Relaxed structures from a DFT study of Ru on Si's site in SiC (F-43m)

They can include metastable forms and reference structures, such as a clean host or a free molecule. Learned potentials proposed many of the starting structures, and made any amorphous part.

A periodic cell (C128RuSi127, charge +1, net moment 1 μB), relaxed in HSE06:
256
Lattice="-8.6976 8.6976 8.6976 8.6976 -8.6976 8.6976 8.6976 8.6976 -8.6976" pbc="T T T"
Si 6.552 8.719 -6.552
Si 8.704 6.523 -6.524
C 5.492 7.578 -5.468
Si 6.552 6.494 -4.328
Ru 4.348 8.698 -4.349
C 7.611 3.26 -3.262
C 11.959 3.26 -3.261
C 5.436 5.431 -3.259
C 9.788 5.433 -3.261
C 7.62 7.606 -3.257
C 3.26 11.964 -3.259
C 5.492 9.817 -3.229
Si 6.528 4.34 -2.169
Si 10.874 4.347 -2.174
Si 4.366 6.503 -2.154
Si 8.709 6.517 -2.168
Si 4.331 10.892 -2.154
Si 2.168 13.055 -2.169
Si 2.144 8.719 -2.146
Si 6.552 8.676 -2.146
C 3.262 1.088 -1.089
C 11.958 1.087 -1.087
C 1.086 3.262 -1.088
C 5.435 3.261 -1.087
C 9.784 3.261 -1.087
C 3.256 5.434 -1.086
C 7.611 5.435 -1.086
C 5.436 7.608 -1.082
C 3.26 9.788 -1.082
C 1.085 11.961 -1.086
Si 4.348 0 -0.001
Si 2.177 2.175 -0.003
Si 6.521 2.173 0
Si 10.869 2.173 -0.005
Si 4.351 4.345 0.004
Si 8.698 4.347 0.002
Si 0.001 4.351 -0.002
Si 2.171 6.525 0.004
Si 6.528 6.517 0.008
Si 4.348 8.698 0.006
Si 2.168 10.878 0.008
Si -0.002 13.049 0.002
C 3.261 -1.087 1.087
C 1.091 1.088 1.084
C 5.435 1.087 1.087
C 9.773 1.089 1.079
C 14.134 1.09 1.082
C -1.086 3.263 1.086
C 3.261 3.262 1.087
C 7.608 3.262 1.087
C 11.954 3.263 1.085
C 1.086 5.437 1.087
C 5.435 5.435 1.088
C 9.784 5.436 1.088
C -1.091 7.61 1.09
C 3.26 7.611 1.086
C 7.611 7.61 1.088
C 1.085 9.785 1.088
C 5.436 9.784 1.086
C -1.088 11.959 1.088
C 3.261 11.96 1.088
C 1.088 14.134 1.087
C -1.077 16.306 1.079
Si 10.842 -0.021 2.145
Si 4.348 -2.174 2.175
Si 2.177 0.001 2.173
Si 6.519 -0.001 2.173
Si 0.011 2.181 2.167
Si 4.349 2.174 2.175
Si 8.689 2.175 2.174
Si 13.063 2.194 2.154
Si 6.521 4.348 2.176
Si -2.17 4.357 2.168
Si 2.177 4.351 2.174
Si 10.869 4.353 2.176
Si 0 6.526 2.174
Si 4.348 6.524 2.176
Si 8.698 6.523 2.177
Si -2.177 8.698 2.176
Si 2.173 8.698 2.176
Si 6.523 8.697 2.176
Si -0.001 10.872 2.177
Si 4.348 10.872 2.176
Si -2.173 13.042 2.176
Si 2.175 13.047 2.176
C 11.902 1.12 3.229
C 3.261 -3.262 3.262
C 1.088 -1.087 3.262
C 5.435 -1.087 3.261
C 9.774 -1.092 3.257
C -1.078 1.092 3.257
C 3.261 1.087 3.261
C 7.608 1.087 3.262
C 1.091 3.264 3.26
C 5.435 3.262 3.262
C 9.773 3.27 3.26
C -1.086 5.437 3.261
C 3.262 5.438 3.261
C 7.607 5.439 3.261
C 11.958 5.435 3.262
C -3.263 7.61 3.262
C 1.087 7.611 3.261
C 5.435 7.611 3.261
C -1.088 9.785 3.262
C 3.261 9.784 3.261
C -3.262 11.96 3.262
C 1.09 11.957 3.261
C 5.434 11.958 3.261
C -1.077 14.126 3.26
Si 4.348 -4.35 4.349
Si 2.177 -2.175 4.349
Si 6.519 -2.175 4.348
Si 10.842 -2.203 4.327
Si 0.007 0 4.349
Si 4.348 0 4.349
Si 8.689 0 4.349
Si -2.145 2.204 4.327
Si 2.177 2.175 4.348
Si 6.519 2.175 4.349
Si 4.348 4.35 4.349
Si -4.35 4.355 4.349
Si 0.008 4.356 4.345
Si -2.174 6.525 4.348
Si 2.176 6.525 4.348
Si 6.521 6.525 4.349
Si -4.35 8.698 4.349
Si -0.001 8.698 4.349
Si 4.348 8.698 4.349
Si -2.174 10.87 4.349
Si 2.176 10.87 4.349
Si 6.521 10.87 4.348
Si -4.35 13.04 4.349
Si 10.842 2.204 4.37
Si 8.688 4.356 4.352
Si 0.008 13.039 4.352
C 11.958 -5.435 5.435
C 5.435 -3.262 5.436
C 9.773 -3.27 5.438
C 3.261 -1.087 5.436
C 7.608 -1.087 5.436
C 1.088 1.087 5.436
C 5.435 1.087 5.436
C 9.774 1.092 5.441
C -1.077 3.27 5.438
C 3.261 3.262 5.436
C 7.606 3.264 5.437
C -3.262 5.435 5.435
C 1.09 5.439 5.436
C 5.434 5.438 5.436
C 9.783 5.437 5.436
C -5.436 7.61 5.435
C -1.088 7.61 5.435
C 3.261 7.611 5.436
C 7.609 7.611 5.436
C -3.263 9.785 5.435
C 1.087 9.784 5.436
C 5.435 9.784 5.436
C 11.902 -1.12 5.468
Si 10.869 -4.353 6.522
Si 6.521 -4.348 6.521
Si 4.349 -2.174 6.523
Si 8.689 -2.175 6.524
Si 2.177 -0.001 6.524
Si 6.519 0.001 6.524
Si 0.007 2.175 6.524
Si 4.348 2.174 6.523
Si 8.685 2.181 6.53
Si 2.175 4.348 6.521
Si -2.173 4.353 6.522
Si 6.519 4.351 6.524
Si -4.35 6.525 6.523
Si -0.001 6.523 6.521
Si 4.348 6.524 6.522
Si 8.696 6.526 6.523
Si -6.522 8.698 6.521
Si -2.177 8.697 6.521
Si 2.173 8.697 6.521
Si 6.523 8.698 6.521
Si -4.349 10.871 6.523
Si 0 10.87 6.523
Si 4.348 10.872 6.522
C 7.611 -7.61 7.609
C 5.435 -5.435 7.609
C 3.261 -3.262 7.611
C 7.608 -3.262 7.61
C 1.091 -1.088 7.613
C 5.435 -1.087 7.61
C 9.773 -1.089 7.618
C -1.077 1.089 7.618
C 3.261 1.087 7.61
C 7.606 1.088 7.613
C -3.258 3.263 7.612
C 1.088 3.262 7.611
C 5.435 3.262 7.611
C -5.436 5.437 7.611
C -1.088 5.436 7.61
C 3.261 5.435 7.609
C 7.61 5.437 7.61
C -7.608 7.61 7.608
C -3.263 7.61 7.609
C 1.085 7.61 7.609
C 5.436 7.611 7.611
C -1.091 9.785 7.608
Si 6.528 -6.517 8.689
Si 4.351 -4.345 8.694
Si 2.177 -2.175 8.7
Si 6.521 -2.172 8.697
Si 0.008 -0.003 8.705
Si 4.348 0 8.698
Si 8.688 0.003 8.705
Si -2.173 2.173 8.702
Si 2.175 2.173 8.697
Si 6.519 2.175 8.7
Si -0.002 4.347 8.695
Si 4.346 4.345 8.694
Si -4.352 4.353 8.701
Si -6.523 6.525 8.698
Si -2.178 6.523 8.695
Si 2.168 6.517 8.689
Si 6.525 6.525 8.693
Si -8.689 8.701 8.69
Si -0.01 8.694 8.69
Si 4.348 8.698 8.691
C 5.435 -3.26 9.784
C 3.262 -1.087 9.786
C 1.09 1.087 9.787
C 5.434 1.088 9.786
C -1.088 3.261 9.785
C 3.261 3.261 9.784
C -3.263 5.436 9.784
C 1.085 5.435 9.783
C 5.44 5.434 9.783
C -1.092 7.61 9.782
C 3.26 7.608 9.78
Si 4.349 -2.173 10.872
Si 2.176 0 10.874
Si -0.001 2.172 10.872
Si 4.348 2.173 10.872
Si -2.178 4.347 10.871
Si 2.168 4.34 10.866
Si -0.012 6.517 10.865
Si 4.331 6.503 10.852
C 5.436 -5.431 11.956
C 1.087 -1.087 11.96
C -1.088 1.087 11.959
C 3.261 1.088 11.96
C 1.085 3.26 11.959
C -1.092 5.433 11.958
C 3.26 5.431 11.956
Si 2.173 -2.173 13.047
Si -0.001 0 13.046
Si 2.173 2.173 13.046
Si -0.01 4.341 13.043
C 1.087 1.087 14.133
C -1.091 3.259 14.134
Si 0 2.174 15.218

A periodic cell (C128RuSi127), relaxed in HSE06:
256
Lattice="-8.6976 8.6976 8.6976 8.6976 -8.6976 8.6976 8.6976 8.6976 -8.6976" pbc="T T T"
C 7.611 7.61 -7.611
Si 8.697 6.523 -6.523
Si 6.525 8.698 -6.525
C 7.61 5.438 -5.434
C 5.439 7.611 -5.44
C 5.434 11.957 -5.435
Si 4.355 8.698 -4.355
Si 4.348 4.349 -4.349
Si 8.696 4.355 -4.342
Si 6.523 6.524 -4.349
C 7.61 3.263 -3.26
C 11.96 3.263 -3.259
C 5.437 5.435 -3.262
C 9.784 5.44 -3.257
C 3.274 7.608 -3.274
C 7.61 7.611 -3.261
C 5.437 9.785 -3.263
C 3.262 11.96 -3.262
Si 4.348 2.174 -2.173
Si 8.697 2.174 -2.174
Si 13.046 2.173 -2.173
Si 2.176 4.345 -2.176
Si 6.523 4.349 -2.173
Si 10.87 4.349 -2.173
Si 4.352 6.521 -2.176
Si 8.697 6.525 -2.172
Si 2.192 8.703 -2.192
Si 6.522 8.698 -2.174
Si 4.352 10.874 -2.176
Si 2.176 13.05 -2.176
C 3.26 1.087 -1.086
C 7.611 1.086 -1.087
C 11.958 1.086 -1.087
C 1.087 3.262 -1.087
C 5.439 3.258 -1.087
C 9.784 3.261 -1.087
C 14.132 3.26 -1.087
C 3.274 5.424 -1.09
C 7.61 5.437 -1.086
C 11.957 5.435 -1.087
C 1.141 7.556 -1.141
C 5.435 7.61 -1.087
C 3.266 9.788 -1.09
C 7.609 9.784 -1.086
C 1.089 11.964 -1.09
C 1.086 16.308 -1.086
Si -0.001 0 0
Si 4.348 0 0
Si 8.697 0 0
Si 13.046 0 0
Si 2.174 2.175 0
Si 6.525 2.172 0
Si 10.869 2.172 0
Si -0.001 4.349 0
Si 4.355 4.342 0.001
Si 8.697 4.349 0
Si 13.039 4.342 0
Si 2.192 6.505 0.005
Si 6.522 6.523 0
Ru -0.001 8.698 0
Si 4.348 8.698 0
Si 2.192 10.89 -0.005
Si -0.001 13.046 0
C 3.26 -1.087 1.087
C 7.611 -1.086 1.088
C 11.958 -1.087 1.088
C 1.086 1.088 1.086
C 5.436 1.086 1.088
C 9.783 1.086 1.088
C 14.134 1.087 1.087
C -1.088 3.262 1.088
C 3.262 3.26 1.088
C 7.611 3.261 1.088
C 11.955 3.258 1.087
C 1.089 5.431 1.09
C 5.437 5.435 1.088
C 9.784 5.437 1.087
C -1.142 7.556 1.141
C 3.266 7.608 1.09
C 7.609 7.611 1.086
C 1.141 9.839 1.141
C 5.435 9.785 1.088
C -1.091 11.964 1.09
C 3.274 11.972 1.09
C 1.087 14.133 1.088
Si 4.348 -2.174 2.174
Si 8.697 -2.174 2.175
Si 13.046 -2.173 2.174
Si 2.172 0 2.173
Si 6.523 0 2.175
Si 10.871 0 2.175
Si -0.001 2.175 2.174
Si 4.348 2.173 2.174
Si 8.697 2.174 2.175
Si 13.046 2.174 2.174
Si -2.177 4.345 2.176
Si 2.176 4.345 2.177
Si 6.524 4.349 2.174
Si 10.871 4.349 2.174
Si 0.005 6.505 2.192
Si 4.352 6.521 2.177
Si 8.697 6.525 2.173
Si -2.193 8.703 2.192
Si 2.192 8.692 2.192
Si 6.522 8.698 2.175
Si -0.006 10.89 2.192
Si 4.352 10.874 2.176
Si 2.176 13.05 2.176
Si -2.177 13.05 2.177
C 3.262 -3.26 3.263
C 1.086 -1.087 3.261
C 5.434 -1.087 3.26
C 9.784 -1.087 3.262
C -1.087 1.087 3.261
C 3.257 1.087 3.258
C 7.61 1.087 3.262
C 11.96 1.087 3.26
C 1.087 3.26 3.263
C 5.434 3.263 3.26
C 9.784 3.263 3.26
C -1.091 5.424 3.274
C 3.262 5.435 3.263
C 7.61 5.44 3.258
C 11.957 5.435 3.263
C -3.275 7.608 3.274
C 1.089 7.608 3.267
C 5.437 7.61 3.263
C -1.091 9.788 3.267
C 3.274 9.788 3.274
C -3.263 11.96 3.263
C 1.089 11.972 3.274
Si 4.348 -4.349 4.349
Si 2.173 -2.174 4.349
Si 6.521 -2.177 4.345
Si 10.873 -2.176 4.346
Si -0.001 0 4.349
Si 4.342 -0.001 4.343
Si 8.697 0 4.35
Si -2.174 2.174 4.349
Si 2.173 2.173 4.349
Si 6.521 2.176 4.346
Si 10.874 2.176 4.345
Si -4.349 4.349 4.349
Si 4.348 4.349 4.349
Si 8.698 4.355 4.343
Si 6.524 6.524 4.349
Si -0.001 8.698 4.349
Si 0 4.342 4.356
Si -2.177 6.521 4.353
Si 2.176 6.521 4.353
Si -4.356 8.698 4.356
Si 4.355 8.697 4.356
Si -2.177 10.874 4.353
Si 2.176 10.874 4.353
C 5.435 -3.262 5.436
C 9.787 -3.274 5.424
C 3.259 -1.087 5.435
C 7.607 -1.09 5.432
C 1.087 1.086 5.437
C 5.423 1.09 5.424
C 9.787 1.09 5.432
C -1.088 3.258 5.44
C 3.259 3.263 5.435
C 7.607 3.274 5.424
C -3.263 5.435 5.438
C 1.087 5.435 5.438
C 5.434 5.438 5.435
C 9.784 5.438 5.435
C -5.441 7.611 5.44
C -1.088 7.61 5.436
C 3.262 7.61 5.438
C 7.611 7.61 5.437
C -3.264 9.785 5.438
C 1.087 9.785 5.436
C 5.439 9.785 5.44
C -5.436 11.957 5.435
Si 8.697 -6.523 6.524
Si 6.521 -4.353 6.521
Si 4.344 -2.177 6.521
Si 8.692 -2.192 6.506
Si 2.174 0 6.524
Si 6.505 -0.005 6.506
Si 0 2.172 6.526
Si 4.345 2.176 6.522
Si 8.702 2.192 6.506
Si -2.174 4.349 6.524
Si 2.173 4.349 6.525
Si 6.521 4.352 6.522
Si -4.35 6.524 6.524
Si -0.001 6.523 6.523
Si 4.348 6.524 6.525
Si 8.697 6.523 6.524
Si -6.526 8.698 6.526
Si -2.175 8.698 6.523
Si 2.174 8.698 6.523
Si 6.525 8.697 6.526
C 7.611 -7.61 7.612
C 7.607 -3.266 7.608
C 1.087 -1.086 7.612
C 5.431 -1.09 7.608
C 3.262 1.087 7.611
C 7.556 1.141 7.557
C -3.26 3.263 7.611
C 1.087 3.261 7.611
C 5.423 3.274 7.608
C -5.435 5.438 7.611
C -1.087 5.437 7.611
C 3.257 5.44 7.611
C 7.61 5.435 7.611
C -3.262 7.611 7.611
C 1.086 7.611 7.61
C 5.436 7.61 7.611
Si 6.523 -6.523 8.698
Si 2.174 -2.174 8.698
Si 6.505 -2.192 8.693
Si -0.001 0 8.698
Si 4.349 0 8.698
Si -2.175 2.174 8.698
Si 2.174 2.174 8.698
Si 6.505 2.192 8.703
Si -0.001 4.349 8.698
Si -4.343 4.355 8.697
Si 4.342 4.355 8.699
Si -6.524 6.523 8.698
Si -2.173 6.525 8.698
Si 2.172 6.525 8.698
Si 6.523 6.523 8.698
C 5.423 -3.274 9.788
C 3.262 -1.087 9.785
C 1.087 1.086 9.784
C 5.431 1.09 9.788
C -1.088 3.261 9.784
C 3.259 3.263 9.785
C -3.258 5.44 9.785
C 1.086 5.437 9.785
C 5.434 5.438 9.785
Si 4.345 -2.176 10.874
Si 2.174 0 10.872
Si -0.001 2.172 10.87
Si 4.344 2.177 10.874
Si -2.174 4.349 10.871
Si 2.173 4.349 10.872
C 1.087 -1.087 11.959
C -1.088 1.087 11.959
C 3.259 1.087 11.961
C -3.26 3.263 11.961
C 1.086 3.258 11.956
C -1.088 5.435 11.958
C 3.262 5.435 11.958
Si 2.173 -2.173 13.047
Si -0.001 0 13.047
Si -2.174 2.173 13.047
Si 2.173 2.174 13.047
Si -0.001 4.342 13.04
C 1.086 1.087 14.135
C -1.088 3.26 14.133

A periodic cell (C128RuSi127, charge +1, net moment 1 μB), relaxed in DD-r2SCAN (15.3% exact exchange):
256
Lattice="-8.6887 8.6887 8.6887 8.6887 -8.6887 8.6887 8.6887 8.6887 -8.6887" pbc="T T T"
Si 8.695 6.516 -6.517
Si 6.546 8.71 -6.546
C 5.488 7.567 -5.466
Si 13.032 4.344 -4.344
Si 6.545 6.487 -4.323
Ru 4.343 8.689 -4.344
C 3.257 3.259 -3.258
C 7.603 3.257 -3.257
C 11.947 3.257 -3.257
C 5.431 5.426 -3.255
C 9.778 5.428 -3.257
C 7.611 7.598 -3.253
C 3.256 11.951 -3.255
C 5.488 9.81 -3.222
Si 4.344 2.171 -2.172
Si 13.032 2.172 -2.173
Si 6.521 4.336 -2.166
Si 10.863 4.342 -2.171
Si 4.36 6.496 -2.151
Si 8.699 6.51 -2.165
Si 4.326 10.881 -2.151
Si 2.166 13.041 -2.166
Si 2.141 8.71 -2.142
Si 6.545 8.668 -2.142
C 3.258 1.086 -1.087
C 11.945 1.085 -1.085
C 1.085 3.258 -1.086
C 5.429 3.257 -1.085
C 9.774 3.258 -1.086
C 3.253 5.428 -1.083
C 7.603 5.429 -1.084
C 5.431 7.599 -1.081
C 3.256 9.778 -1.081
C 1.083 11.948 -1.084
Si 4.343 0 0
Si 2.174 2.173 -0.002
Si 6.514 2.17 0.001
Si 10.857 2.171 -0.004
Si 0 4.346 -0.002
Si 4.346 4.34 0.005
Si 8.689 4.342 0.003
Si 2.169 6.518 0.005
Si 6.521 6.51 0.009
Si 4.343 8.689 0.007
Si 2.166 10.867 0.009
Si -0.003 13.035 0.003
C 3.258 -1.086 1.086
C 1.089 1.087 1.084
C 5.429 1.086 1.086
C 9.762 1.088 1.078
C 14.119 1.089 1.082
C -1.085 3.26 1.085
C 3.258 3.259 1.086
C 7.6 3.258 1.086
C 11.941 3.26 1.084
C 1.085 5.431 1.086
C 5.429 5.43 1.088
C 9.774 5.43 1.087
C -1.09 7.603 1.089
C 3.257 7.603 1.086
C 7.603 7.602 1.088
C 1.083 9.775 1.088
C 5.43 9.774 1.086
C -1.087 11.947 1.087
C 3.258 11.948 1.088
C 1.087 14.119 1.086
C -1.076 16.29 1.078
Si 10.83 -0.021 2.143
Si 4.343 -2.172 2.173
Si 2.174 0.001 2.172
Si 6.512 -0.001 2.172
Si 0.011 2.179 2.166
Si 4.344 2.172 2.173
Si 8.68 2.173 2.172
Si 13.049 2.193 2.152
Si 2.174 4.347 2.172
Si 6.514 4.344 2.175
Si 10.857 4.349 2.174
Si -2.168 4.353 2.167
Si 0 6.519 2.173
Si 4.344 6.517 2.174
Si 8.688 6.517 2.175
Si -2.175 8.689 2.175
Si 2.17 8.689 2.174
Si 6.516 8.688 2.174
Si -0.002 10.861 2.175
Si 4.343 10.86 2.174
Si -2.171 13.028 2.174
Si 2.172 13.034 2.175
C 11.887 1.122 3.223
C 3.258 -3.258 3.259
C 1.087 -1.086 3.259
C 5.429 -1.086 3.259
C 9.764 -1.091 3.254
C -1.077 1.091 3.254
C 3.258 1.086 3.259
C 7.6 1.086 3.259
C 1.089 3.261 3.258
C 5.429 3.258 3.259
C 9.763 3.266 3.257
C -1.086 5.432 3.258
C 3.258 5.432 3.258
C 7.598 5.433 3.259
C 11.945 5.43 3.259
C -3.26 7.602 3.26
C 1.085 7.603 3.259
C 5.429 7.603 3.258
C -1.088 9.775 3.259
C 3.258 9.774 3.258
C 7.601 9.774 3.259
C -3.259 11.948 3.259
C 1.088 11.944 3.259
C 5.428 11.945 3.258
C -1.076 14.111 3.257
Si 2.174 -2.173 4.346
Si 6.512 -2.173 4.344
Si 10.83 -2.202 4.324
Si 0.007 0 4.345
Si 4.343 0 4.345
Si 8.68 0 4.345
Si -2.143 2.201 4.324
Si 2.174 2.173 4.344
Si 6.512 2.173 4.346
Si 4.343 4.345 4.345
Si -4.345 4.35 4.345
Si 0.008 4.352 4.341
Si 8.678 4.352 4.348
Si -2.173 6.518 4.344
Si 2.173 6.519 4.344
Si 6.513 6.519 4.345
Si -4.345 8.689 4.345
Si -0.001 8.689 4.345
Si 4.343 8.689 4.345
Si -2.173 10.859 4.346
Si 2.173 10.859 4.345
Si 6.513 10.859 4.344
Si -4.345 13.027 4.345
Si 0.008 13.025 4.348
Si 10.83 2.201 4.366
C 5.429 -3.258 5.431
C 9.763 -3.267 5.433
C 3.258 -1.086 5.431
C 7.6 -1.086 5.431
C 1.087 1.086 5.431
C 5.429 1.086 5.431
C 9.764 1.091 5.436
C -1.076 3.266 5.433
C 3.258 3.258 5.431
C 7.598 3.261 5.432
C -3.259 5.43 5.43
C 1.088 5.433 5.431
C 5.428 5.432 5.431
C 9.772 5.432 5.431
C -5.431 7.602 5.43
C -1.088 7.602 5.43
C 3.258 7.603 5.431
C 7.601 7.603 5.431
C -3.26 9.775 5.43
C 1.085 9.774 5.431
C 5.429 9.774 5.431
C 11.887 -1.122 5.467
Si 6.514 -4.344 6.515
Si 10.857 -4.349 6.516
Si 4.344 -2.172 6.517
Si 8.68 -2.173 6.518
Si 2.174 -0.001 6.518
Si 6.512 0.001 6.518
Si 0.007 2.173 6.518
Si 4.343 2.172 6.517
Si 8.676 2.179 6.524
Si -2.171 4.349 6.516
Si 2.172 4.344 6.515
Si 6.512 4.347 6.518
Si -4.346 6.518 6.516
Si -0.002 6.517 6.515
Si 4.343 6.517 6.515
Si 8.687 6.519 6.517
Si -6.516 8.689 6.515
Si -2.175 8.688 6.515
Si 2.17 8.688 6.515
Si 6.516 8.689 6.515
Si 0 10.858 6.517
C 7.603 -7.602 7.602
C 5.429 -5.43 7.602
C 3.258 -3.259 7.603
C 7.6 -3.258 7.603
C 1.089 -1.087 7.606
C 5.429 -1.086 7.603
C 9.763 -1.088 7.611
C -1.076 1.088 7.611
C 3.258 1.086 7.603
C 7.598 1.087 7.606
C -3.255 3.26 7.605
C 1.087 3.258 7.603
C 5.429 3.259 7.603
C -5.431 5.432 7.604
C -1.087 5.43 7.602
C 3.258 5.43 7.602
C 7.602 5.431 7.603
C -7.6 7.603 7.6
C -3.26 7.602 7.602
C 1.083 7.602 7.602
C 5.43 7.603 7.604
C -1.09 9.775 7.6
Si 6.521 -6.51 8.681
Si 4.346 -4.34 8.685
Si 2.174 -2.173 8.691
Si 6.514 -2.17 8.689
Si 0.008 -0.003 8.697
Si 4.343 0 8.69
Si 8.678 0.003 8.697
Si -2.171 2.171 8.694
Si 2.172 2.17 8.689
Si 6.512 2.173 8.691
Si -4.348 4.348 8.693
Si -0.003 4.342 8.687
Si 4.341 4.34 8.685
Si -6.516 6.518 8.69
Si -2.176 6.516 8.687
Si 2.166 6.51 8.681
Si 6.518 6.518 8.684
Si -8.68 8.692 8.681
Si -0.01 8.685 8.681
Si 4.343 8.689 8.683
C 5.429 -3.257 9.774
C 3.258 -1.086 9.777
C 1.088 1.086 9.778
C 5.428 1.086 9.777
C -1.087 3.258 9.775
C 3.258 3.257 9.774
C -3.26 5.43 9.775
C 1.083 5.429 9.774
C 5.434 5.428 9.773
C -1.091 7.601 9.773
C 3.256 7.599 9.771
Si 4.326 6.496 10.841
Si 4.344 -2.171 10.862
Si 2.173 -0.001 10.863
Si -0.002 2.17 10.861
Si 4.343 2.171 10.862
Si -2.176 4.342 10.861
Si 2.166 4.336 10.855
Si -0.013 6.51 10.855
C 5.431 -5.426 11.944
C 1.085 -1.086 11.948
C 3.258 1.087 11.948
C 1.083 3.257 11.947
C -1.091 5.428 11.946
C 3.256 5.426 11.944
Si 2.17 -2.17 13.034
Si -0.001 0 13.033
Si 2.17 2.17 13.033
Si -0.01 4.337 13.03
C 1.085 1.086 14.119
C -1.09 3.256 14.12
Si 0 2.172 15.203
